Relaxed structures: I41md TaP(001) on Fm-3m Al(111)

3 cells of TaP(001) on 5 of Al(111), with [1-10] along [1-21]; the film is strained by +3.8% and −0.1% in the plane and −1.3% along its normal. The learned potential PET-MAD placed the film on the substrate, for up to three pairs of terminations. DFT then relaxed up to 6 Å on each side of the interface, with the rest of the substrate held and the rest of the film rigid, and the same atoms of each slab alone.

The interface (30 Al, 15 P and 15 Ta atoms), relaxed in r2SCAN+rVV10:
60
Lattice="0 4.8717 0 -7.0317 -2.4359 0 0 0 40.32" pbc="T T F"
Al -5.627 -1.633 7.276
Al -4.221 0.803 7.276
Al -1.408 0.803 7.276
Al -2.814 3.239 7.276
Al -0.002 3.239 7.276
Al -7.03 -0.816 9.594
Al -4.217 -0.816 9.594
Al -5.624 1.62 9.594
Al -2.811 1.62 9.594
Al -1.405 4.056 9.594
Al -5.625 0 11.89
Al -2.813 0 11.89
Al 0 0 11.89
Al -4.219 2.436 11.89
Al -1.406 2.436 11.89
Al -5.625 -1.624 14.187
Al -4.219 0.812 14.187
Al -1.406 0.812 14.187
Al -2.813 3.248 14.187
Al 0 3.248 14.187
Al -4.222 -0.847 16.536
Al -2.824 1.581 16.505
Al -0.001 1.591 16.548
Al -1.396 4.02 16.506
Al -5.63 1.584 16.577
Al -6.976 -2.409 18.821
Al -2.726 -0.112 18.806
Al -1.478 2.323 18.817
Al -4.244 2.465 18.806
Al -5.619 0.077 18.896
Ta -5.611 -1.353 21.137
Ta -3.285 1.216 21.1
Ta -0.93 3.654 21.091
P -5.625 1.108 21.973
P -0.935 1.204 21.966
P -3.267 3.636 21.972
Ta -4.449 -0.055 23.864
Ta -6.794 2.383 23.855
Ta -2.1 2.396 23.855
P -6.792 -0.053 24.779
P -2.103 -0.042 24.776
P -4.449 2.382 24.774
Ta -5.62 1.168 26.647
Ta -0.932 1.168 26.647
Ta -3.276 3.604 26.647
P -5.619 -1.268 27.566
P -3.275 1.168 27.566
P -0.931 3.604 27.566
Ta -6.792 -0.05 29.427
Ta -2.104 -0.05 29.427
Ta -4.448 2.386 29.427
P -4.447 -0.051 30.368
P -6.791 2.385 30.368
P -2.103 2.385 30.368
Ta -5.618 -1.267 32.297
Ta -3.274 1.169 32.297
Ta -0.93 3.605 32.297
P -5.621 1.168 33.175
P -0.933 1.168 33.175
P -3.277 3.604 33.175

The strained slab of I41md TaP(001) alone (15 P and 15 Ta atoms), relaxed in r2SCAN+rVV10:
30
Lattice="0 4.8717 0 -7.0317 -2.4359 0 0 0 25.6" pbc="T T F"
Ta -5.625 -1.332 6.809
Ta -3.281 1.103 6.808
Ta -0.937 3.539 6.809
P -5.625 1.103 7.431
P -0.937 1.103 7.432
P -3.281 3.539 7.431
Ta -4.452 -0.115 9.385
Ta -6.796 2.321 9.385
Ta -2.109 2.321 9.385
P -6.796 -0.115 10.318
P -2.109 -0.115 10.318
P -4.452 2.321 10.318
Ta -5.624 1.103 12.195
Ta -0.937 1.103 12.195
Ta -3.281 3.539 12.195
P -5.624 -1.332 13.114
P -3.28 1.103 13.114
P -0.936 3.539 13.114
Ta -6.796 -0.115 14.976
Ta -2.109 -0.115 14.976
Ta -4.453 2.321 14.976
P -4.452 -0.115 15.916
P -6.796 2.321 15.916
P -2.108 2.321 15.916
Ta -5.623 -1.332 17.845
Ta -3.279 1.104 17.845
Ta -0.935 3.54 17.845
P -5.626 1.103 18.723
P -0.938 1.103 18.723
P -3.282 3.539 18.723
